Relaxed structures: I4/mmm MoSi2(001) on P42/mnm GeO2(100)

6 cells of MoSi2(001) on 5 of GeO2(100), with [120] along [012]; the film is strained by +2.5% and +0.5% in the plane and −0.2% along its normal. The learned potential PET-MAD placed the film on the substrate, for up to three pairs of terminations. DFT then relaxed up to 6 Å on each side of the interface, with the rest of the substrate held and the rest of the film rigid, and the same atoms of each slab alone.

The strained slab of I4/mmm MoSi2(001) alone (18 Mo and 36 Si atoms), relaxed in r2SCAN+rVV10:
54
Lattice="-5.7505 4.3996 0 -2.8753 -8.7991 0 0 0 24" pbc="T T F"
Si -5.107 -5.749 6.966
Si -2.232 -4.283 6.966
Si -6.545 -2.816 6.967
Si -3.67 -1.35 6.967
Si -0.794 0.117 6.967
Si -5.107 1.583 6.967
Mo -2.951 -6.483 8.138
Mo -7.264 -5.016 8.138
Mo -4.389 -3.55 8.138
Mo -1.513 -2.083 8.138
Mo -5.826 -0.617 8.138
Mo -2.951 0.85 8.138
Si -5.107 -5.749 9.427
Si -2.232 -4.283 9.427
Si -6.545 -2.816 9.428
Si -3.67 -1.35 9.427
Si -0.794 0.117 9.427
Si -5.107 1.583 9.427
Si -2.951 -6.483 10.714
Si -7.264 -5.016 10.714
Si -4.388 -3.55 10.714
Si -1.513 -2.083 10.714
Si -5.826 -0.617 10.714
Si -2.95 0.85 10.714
Mo -5.107 -5.75 12.004
Mo -2.232 -4.283 12.004
Mo -6.545 -2.816 12.004
Mo -3.669 -1.35 12.004
Mo -0.794 0.117 12.004
Mo -5.107 1.583 12.004
Si -2.951 -6.483 13.272
Si -7.264 -5.016 13.272
Si -4.388 -3.55 13.272
Si -1.513 -2.083 13.272
Si -5.826 -0.617 13.272
Si -2.951 0.85 13.272
Si -5.103 -5.75 14.563
Si -2.228 -4.283 14.563
Si -6.54 -2.817 14.563
Si -3.665 -1.35 14.563
Si -0.79 0.116 14.563
Si -5.103 1.583 14.563
Mo -2.947 -6.482 15.825
Mo -7.26 -5.016 15.825
Mo -4.384 -3.55 15.825
Mo -1.509 -2.083 15.825
Mo -5.822 -0.617 15.825
Mo -2.947 0.85 15.825
Si -5.102 -5.75 17.041
Si -2.226 -4.284 17.041
Si -6.539 -2.817 17.041
Si -3.664 -1.351 17.041
Si -0.789 0.116 17.041
Si -5.102 1.582 17.041
